Relaxed crystal structures

LiSnTe2 (I41/amd), relaxed in r2SCAN:
{"group": "I4_1/amd", "origin": 1, "cell": {"a": 6.045, "c": 12.187}, "sites": [["Sn", "4a", 0, 0, 0], ["Li", "4b", 0, 0, 0.5], ["Te", "8e", 0, 0, 0.2498]]}

NaZnSn2 (C2221), relaxed in r2SCAN:
{"group": "C222_1", "cell": {"a": 6.282, "b": 9.966, "c": 6.678}, "sites": [["Zn", "4b", 0, 0.2477, 0.25], ["Sn", "8c", 0.6544, 0.1349, 0.4192], ["Na", "4a", 0.8367, 0, 0]]}

LiSn2Te3 (P-3m1), relaxed in r2SCAN:
{"group": "P-3m1", "cell": {"a": 4.318, "c": 10.88}, "sites": [["Li", "1a", 0, 0, 0], ["Te", "2d", "1/3", "2/3", 0.1572], ["Sn", "2d", "2/3", "1/3", 0.3214], ["Te", "1b", 0, 0, 0.5]]}

LiSn2Te3 (R-3m), no spin, relaxed in r2SCAN:
{"group": "R-3m", "cell": {"a": 4.307, "c": 32.886}, "sites": [["Li", "3a", 0, 0, 0], ["Sn", "6c", 0, 0, 0.1073], ["Te", "6c", 0, 0, 0.2811], ["Te", "3b", 0, 0, 0.5]]}

LiSn2Te3 (Immm), no spin, relaxed in r2SCAN:
{"group": "Immm", "cell": {"a": 4.331, "b": 13.271, "c": 6.131}, "sites": [["Li", "2a", 0, 0, 0], ["Sn", "4g", 0, 0.331, 0], ["Te", "2c", 0.5, 0.5, 0], ["Te", "4h", 0, 0.3358, 0.5]]}

LiSn2Te3 (P3112), relaxed in r2SCAN:
{"group": "P3_112", "cell": {"a": 7.574, "c": 10.668}, "sites": [["Li", "3a", 0.1219, 0.8781, "1/3"], ["Sn", "3a", 0.4452, 0.5548, "1/3"], ["Sn", "3a", 0.7762, 0.2238, "1/3"], ["Te", "3b", 0.1098, 0.8902, "5/6"], ["Te", "3b", 0.4442, 0.5558, "5/6"], ["Te", "3b", 0.7804, 0.2196, "5/6"]]}

LiSn2Te3 (C2/c), relaxed in r2SCAN:
{"group": "C2/c", "cell": {"a": 7.59, "b": 13.088, "c": 7.561, "beta": 110.09}, "sites": [["Li", "4e", 0, 0.0965, 0.25], ["Sn", "4e", 0, 0.4192, 0.25], ["Sn", "4e", 0, 0.7432, 0.25], ["Te", "4d", 0.25, 0.25, 0.5], ["Te", "8f", 0.2569, 0.5813, 0.5052]]}
